Relaxed structures: R-3 CaPtF6(01-12) on I-42d CuGaS2(101)

2 cells of CaPtF6(01-12) on 2 of CuGaS2(101), with [2-1-10] along [010]; the film is strained by +4.7% and +1.5% in the plane and −0.6% along its normal. The learned potential PET-MAD placed the film on the substrate, for up to three pairs of terminations. DFT then relaxed up to 6 Å on each side of the interface, with the rest of the substrate held and the rest of the film rigid, and the same atoms of each slab alone.

The interface (10 Ca, 20 Cu, 60 F, 20 Ga, 10 Pt and 40 S atoms), relaxed in r2SCAN+rVV10:
160
Lattice="5.3055 0 0 0 11.7306 0 0 0 56" pbc="T T F"
S 3.659 1.563 6.906
S 1.006 7.428 6.906
Cu 5.232 0.267 7.46
Cu 2.58 6.132 7.46
Cu 5.001 2.854 8.112
Cu 2.348 8.719 8.112
S 4.074 4.95 8.412
S 1.421 10.816 8.412
Ga 2.738 0.956 8.863
Ga 0.085 6.821 8.863
S 1.361 2.685 9.569
S 4.013 8.55 9.569
Ga 2.645 4.486 10.158
Ga 5.298 10.351 10.158
S 3.971 0.38 10.743
S 1.318 6.245 10.743
Cu 0.001 2.138 11.32
Cu 2.654 8.004 11.32
S 3.982 3.899 11.919
S 1.329 9.764 11.919
Cu 0 5.665 12.511
Cu 2.653 11.53 12.511
S 1.326 1.565 13.1
S 3.979 7.43 13.1
Ga 2.653 3.332 13.694
Ga 0 9.197 13.694
S 1.324 5.098 14.285
S 3.977 10.964 14.285
Ga 0 0.999 14.877
Ga 2.653 6.865 14.877
S 3.979 2.767 15.47
S 1.326 8.632 15.47
Cu 0 4.532 16.06
Cu 2.653 10.397 16.06
S 1.329 0.433 16.651
S 3.982 6.298 16.651
Cu 2.653 2.199 17.243
Cu 0 8.065 17.243
S 1.326 3.964 17.832
S 3.979 9.83 17.832
Ga 2.653 5.732 18.426
Ga 0 11.597 18.426
S 3.977 1.633 19.017
S 1.324 7.498 19.017
Ga 0 3.399 19.609
Ga 2.653 9.264 19.609
S 3.979 5.166 20.202
S 1.326 11.032 20.202
Cu 2.653 1.066 20.792
Cu 0 6.931 20.792
S 1.329 2.832 21.383
S 3.982 8.698 21.383
Cu 2.653 4.599 21.974
Cu 0 10.464 21.974
S 3.979 0.499 22.564
S 1.326 6.364 22.564
Ga 0 2.266 23.157
Ga 2.653 8.131 23.157
S 3.977 4.032 23.749
S 1.324 9.898 23.749
Ga 2.653 11.665 24.349
Ga 0.015 5.793 24.35
S 1.33 1.706 24.933
S 3.984 7.551 24.935
Cu 0 9.326 25.518
Cu 2.682 3.456 25.558
S 1.341 5.229 26.106
S 3.983 11.09 26.096
Cu 0.014 1.105 26.709
Cu 2.726 6.946 26.769
S 1.41 8.761 27.211
S 4.008 2.873 27.329
Ga 0.004 4.717 27.913
Ga 2.676 10.564 27.924
S 1.25 0.486 28.513
S 3.992 6.424 28.605
Ga 2.373 2.375 28.854
Ga 5.265 8.249 28.865
S 1.365 4.19 29.591
S 4.086 9.998 29.592
F 1.473 7.847 30.127
F 2.961 1.884 30.693
F 0.147 2.464 31.822
F 0.591 5.876 31.783
F 1.037 11.602 31.842
F 3.199 6.394 32.052
Pt 1.586 7.494 32.075
F 5.237 8.479 32.108
Ca 4.353 4.395 32.218
Pt 1.8 1.59 32.37
F 2.557 9.143 32.446
Ca 4.389 10.51 32.4
F 2.545 3.31 32.928
F 3.381 0.665 33.047
F 1.512 7.146 33.973
F 0.912 1.293 34.106
F 0.172 4.255 34.227
F 0.294 10.114 34.294
F 3.881 2.311 35.435
F 3.227 4.989 35.389
F 3.94 8.155 35.425
F 3.238 10.825 35.37
Ca 2.097 1.016 36.001
Pt 4.753 3.951 36.003
Pt 4.771 9.813 36.014
Ca 2.111 6.892 36.051
F 1.018 2.951 36.63
F 0.303 5.596 36.596
F 1.018 8.817 36.63
F 0.303 11.461 36.596
F 3.896 3.649 37.724
F 3.896 9.514 37.724
F 2.98 0.628 38.046
F 2.98 6.493 38.046
F 0.551 1.332 39.138
F 0.551 7.197 39.138
F 1.269 4.557 39.172
F 1.269 10.422 39.172
Pt 2.111 0.338 39.767
Ca 4.766 3.272 39.767
Pt 2.111 6.204 39.767
Ca 4.766 9.137 39.767
F 2.956 1.987 40.359
F 3.671 5.207 40.392
F 2.956 7.852 40.359
F 3.671 11.073 40.392
F 1.243 0.04 41.486
F 1.243 5.905 41.486
F 0.327 2.884 41.808
F 0.327 8.749 41.808
F 3.922 0.948 42.934
F 3.203 3.588 42.9
F 3.922 6.813 42.934
F 3.203 9.453 42.9
Pt 4.764 2.595 43.529
Ca 2.113 5.528 43.53
Pt 4.764 8.46 43.529
Ca 2.113 11.393 43.53
F 0.303 4.252 44.115
F 0.303 10.118 44.115
F 0.981 1.559 44.169
F 0.981 7.425 44.169
F 3.893 2.299 45.243
F 3.893 8.164 45.243
F 2.969 5.202 45.59
F 2.969 11.068 45.59
F 1.305 3.259 46.821
F 1.305 9.124 46.821
F 0.659 0.12 46.852
F 0.659 5.985 46.852
Ca 4.784 1.991 47.227
Ca 4.784 7.857 47.227
Pt 2.185 4.901 47.382
Pt 2.185 10.766 47.382
F 3.082 0.677 47.939
F 3.719 3.829 47.909
F 3.082 6.542 47.939
F 3.719 9.695 47.909
F 1.4 4.621 49.092
F 1.4 10.486 49.092

The strained slab of R-3 CaPtF6(01-12) alone (10 Ca, 60 F and 10 Pt atoms), relaxed in r2SCAN+rVV10:
80
Lattice="5.3055 0 0 0 11.7306 0 0 0 32" pbc="T T F"
F 3.032 1.867 6.711
F 3.032 7.736 6.711
F 0.717 2.682 7.893
F 1.34 5.833 7.855
F 0.717 8.547 7.895
F 1.339 11.697 7.858
Pt 2.243 1.601 8.418
Pt 2.243 7.467 8.418
Ca 4.94 4.517 8.544
Ca 4.938 10.382 8.544
F 3.768 0.511 8.944
F 3.768 6.377 8.942
F 3.139 3.239 8.976
F 3.138 9.104 8.98
F 1.447 1.302 10.204
F 1.447 7.164 10.203
F 0.541 4.199 10.534
F 0.541 10.064 10.534
F 3.465 4.938 11.626
F 3.465 10.803 11.626
F 4.148 2.248 11.677
F 4.147 8.114 11.677
Ca 2.319 0.979 12.231
Ca 2.319 6.845 12.231
Pt 4.991 3.905 12.252
Pt 4.991 9.77 12.252
F 0.526 5.553 12.83
F 0.526 11.418 12.83
F 1.241 2.909 12.864
F 1.241 8.774 12.864
F 4.119 3.606 13.957
F 4.119 9.472 13.957
F 3.203 0.585 14.28
F 3.203 6.45 14.28
F 0.774 1.289 15.372
F 1.492 4.514 15.406
F 0.774 7.154 15.372
F 1.492 10.379 15.406
Pt 2.335 0.296 16.001
Ca 4.989 3.229 16.001
Pt 2.335 6.161 16.001
Ca 4.989 9.094 16.001
F 3.179 1.944 16.593
F 3.894 5.165 16.626
F 3.179 7.809 16.593
F 3.894 11.03 16.626
F 1.466 5.862 17.72
F 1.466 11.728 17.72
F 0.55 2.841 18.042
F 0.55 8.706 18.042
F 3.426 3.545 19.134
F 3.426 9.41 19.134
F 4.145 0.905 19.168
F 4.145 6.77 19.168
Pt 4.987 2.552 19.763
Ca 2.337 5.485 19.764
Pt 4.987 8.417 19.763
Ca 2.337 11.35 19.764
F 0.526 4.21 20.349
F 0.526 10.075 20.349
F 1.204 1.516 20.403
F 1.204 7.382 20.403
F 4.116 2.256 21.476
F 4.116 8.121 21.476
F 3.192 5.16 21.823
F 3.192 11.025 21.823
F 0.883 0.077 23.086
F 1.528 3.216 23.055
F 0.883 5.942 23.086
F 1.528 9.082 23.055
Ca 5.007 1.948 23.461
Ca 5.007 7.814 23.461
Pt 2.408 4.858 23.616
Pt 2.408 10.723 23.616
F 3.942 3.787 24.143
F 3.942 9.652 24.143
F 3.305 0.634 24.173
F 3.305 6.499 24.173
F 1.624 4.578 25.326
F 1.624 10.444 25.326

The interface (10 Ca, 20 Cu, 60 F, 20 Ga, 10 Pt and 40 S atoms), relaxed in r2SCAN+rVV10:
160
Lattice="5.3055 0 0 0 11.7306 0 0 0 56" pbc="T T F"
S 3.98 5.031 6.878
S 1.327 10.896 6.878
S 1.266 2.735 7.865
S 3.919 8.601 7.865
Ga 2.272 0.771 8.004
Ga 4.925 6.636 8.004
Ga 2.645 4.394 8.557
Ga 5.298 10.259 8.557
S 4.054 0.371 9.286
S 1.401 6.236 9.286
Cu 0.099 2.175 9.746
Cu 2.752 8.04 9.746
S 3.967 3.873 10.388
S 1.314 9.738 10.388
Cu 5.272 5.646 10.969
Cu 2.62 11.511 10.969
S 1.327 1.569 11.581
S 3.98 7.435 11.581
Ga 2.653 3.332 12.17
Ga 0 9.197 12.17
S 1.324 5.098 12.761
S 3.977 10.964 12.761
Ga 0 0.999 13.353
Ga 2.653 6.865 13.353
S 3.979 2.767 13.947
S 1.326 8.632 13.947
Cu 0 4.532 14.536
Cu 2.653 10.397 14.536
S 1.329 0.433 15.127
S 3.982 6.298 15.127
Cu 2.653 2.199 15.719
Cu 0 8.065 15.719
S 1.326 3.964 16.308
S 3.979 9.83 16.308
Ga 2.653 5.732 16.902
Ga 0 11.597 16.902
S 3.977 1.633 17.493
S 1.324 7.498 17.493
Ga 0 3.399 18.085
Ga 2.653 9.264 18.085
S 3.979 5.166 18.678
S 1.326 11.032 18.678
Cu 2.653 1.066 19.268
Cu 0 6.931 19.268
S 1.329 2.832 19.859
S 3.982 8.698 19.859
Cu 2.653 4.599 20.451
Cu 0 10.464 20.451
S 3.979 0.499 21.04
S 1.326 6.364 21.04
Ga 0 2.266 21.634
Ga 2.653 8.131 21.634
S 3.977 4.032 22.225
S 1.324 9.898 22.225
Ga 0 5.798 22.817
Ga 2.653 11.664 22.817
S 1.326 1.701 23.41
S 3.979 7.566 23.41
Cu 2.653 3.466 24
Cu 0 9.331 24
S 1.331 5.232 24.575
S 3.986 11.105 24.584
Cu 0.034 1.119 25.204
Cu 2.649 6.997 25.183
S 3.99 2.871 25.764
S 1.317 8.764 25.752
Ga 5.305 4.641 26.341
Ga 2.635 10.528 26.339
S 4.004 6.44 26.925
S 1.347 0.573 26.994
Ga 2.755 2.296 27.622
Ga 0.055 8.191 27.595
S 1.453 4.15 28.053
S 4.008 10.01 28.094
Cu 2.356 6.226 28.382
Cu 5.161 0.209 28.621
Cu 2.49 8.942 29.151
Cu 5.275 3.16 29.267
S 0.961 7.517 29.522
S 3.765 1.684 29.551
F 0.631 10.747 30.277
F 0.067 4.595 30.768
F 2.405 3.794 31.832
F 2.608 9.761 31.842
F 1.786 0.766 31.909
F 1.975 6.448 31.966
Pt 0.967 10.771 32.188
Ca 3.555 1.993 32.481
Pt 0.94 4.882 32.488
F 0.091 9.052 32.474
F 4.638 0.025 32.567
Ca 3.562 7.835 32.661
F 5.26 3.3 33.044
F 4.776 5.997 33.134
F 1.341 10.896 34.119
F 2.221 2.28 34.316
F 1.727 5.17 34.277
F 2.141 8.181 34.346
F 4.504 7.463 35.35
F 4.51 1.544 35.379
F 3.856 10.115 35.448
F 3.912 4.226 35.49
Ca 0.366 5.54 36.025
Pt 3.005 2.603 36.057
Pt 2.989 8.478 36.062
Ca 0.366 11.4 36.051
F 2.154 0.962 36.645
F 2.154 6.827 36.645
F 1.439 3.606 36.678
F 1.439 9.471 36.678
F 3.867 2.908 37.772
F 3.867 8.774 37.772
F 4.783 0.064 38.095
F 4.783 5.93 38.095
F 1.188 2.001 39.221
F 1.907 5.226 39.187
F 1.188 7.866 39.221
F 1.907 11.091 39.187
Pt 0.346 0.353 39.815
Ca 2.997 3.286 39.816
Pt 0.346 6.219 39.815
Ca 2.997 9.151 39.816
F 4.092 1.35 40.441
F 4.807 4.571 40.407
F 4.092 7.215 40.441
F 4.807 10.436 40.407
F 1.214 0.652 41.534
F 1.214 6.517 41.534
F 2.13 3.673 41.857
F 2.13 9.539 41.857
F 4.559 2.969 42.949
F 4.559 8.835 42.949
F 3.841 5.61 42.983
F 3.841 11.475 42.983
Ca 0.344 1.029 43.578
Pt 2.998 3.963 43.578
Ca 0.344 6.895 43.578
Pt 2.998 9.828 43.578
F 2.155 2.305 44.164
F 1.476 4.998 44.218
F 2.155 8.17 44.164
F 1.476 10.863 44.218
F 3.87 4.258 45.291
F 3.87 10.124 45.291
F 4.794 1.355 45.638
F 4.794 7.22 45.638
F 1.798 0.572 46.901
F 1.153 3.298 46.87
F 1.798 6.438 46.901
F 1.153 9.164 46.87
Ca 2.979 4.566 47.276
Ca 2.979 10.431 47.276
Pt 0.272 1.657 47.431
Pt 0.272 7.522 47.431
F 4.681 0.015 47.988
F 4.044 2.728 47.958
F 4.681 5.88 47.988
F 4.044 8.593 47.958
F 1.057 1.936 49.141
F 1.057 7.801 49.141
